Computed properties of FrK4Br5 (Immm)

The starting structure is a guess, made by putting other elements into another crystal's structure, with its cell estimated from like compounds, by learned potentials and a fit to DFT's volumes.

The geometry is from r2SCAN (our DFT code, 500 eV cutoff) under symmetry constraints. Single-point runs followed with the hybrid HSE06 (our DFT code). Values from PBEsol (our DFT code) follow a separate relaxation.

Computing times, on virtual CPUs of a shared AMD EPYC server
Method | k-points | One run
r2SCAN (our DFT code) | 5×5×5 | 93 s on 1 CPU
PBEsol (our DFT code) | 5×5×5 | 76 s on 1 CPU
r2SCAN+D3(BJ) (our DFT code) | 5×5×5 | 52 s on 1 CPU
HSEsol (our DFT code) | 3×3×3 | 48 s on 2 CPUs
HSE06 (our DFT code) | 3×3×3 | 46 s on 2 CPUs
One run is the wall time to compute the 10-atom cell from scratch, at fixed geometry with those k-points, plus any analysis of its bands, orbitals and charges, which differs between methods.

The formation energy's elemental references include the Br2 molecule.

The crystal is orthorhombic (Immm). Its primitive cell in POSCAR format:
FrK4Br5
1.0
0 0 -4.7568
6.8955 0 0
-3.4478 -12.072 2.3784
K Br Fr
4 5 1
Direct
0.7937 0.7937 0.5875
0.2063 0.2063 0.4125
0.603 0.603 0.2061
0.397 0.397 0.7939
0 0.5 0
0.386 0.886 0.772
0.614 0.114 0.228
0.1979 0.6979 0.3958
0.8021 0.3021 0.6042
0 0 0

Fr has 6 Br at 3.45 to 3.64 Å; K has 6 Br at 3.26 to 3.46 Å.

At 0 K, r2SCAN finds a vibration that is very soft or unstable.

Property | Method and value
Band gap (eV) | r2SCAN gives 4.65, HSE06 gives 5.19, PBEsol gives 3.93
Formation energy (eV/atom) | r2SCAN gives −2.046, PBEsol gives −1.826
Volume per atom (Å³) | r2SCAN gives 39.60, PBEsol gives 38.31
Bulk modulus (GPa) | PBEsol gives 14
Harmonic-mean electron mass (m_e) | r2SCAN gives 0.384, PBEsol gives 0.361
Long-wavelength refractive index | r2SCAN gives 1.57, PBEsol gives 1.63

In r2SCAN the gap is nearly direct; the valence edge is mainly Br p. HLE16 in the program VASP disagrees on the harmonic-mean electron mass, giving 0.497 m_e.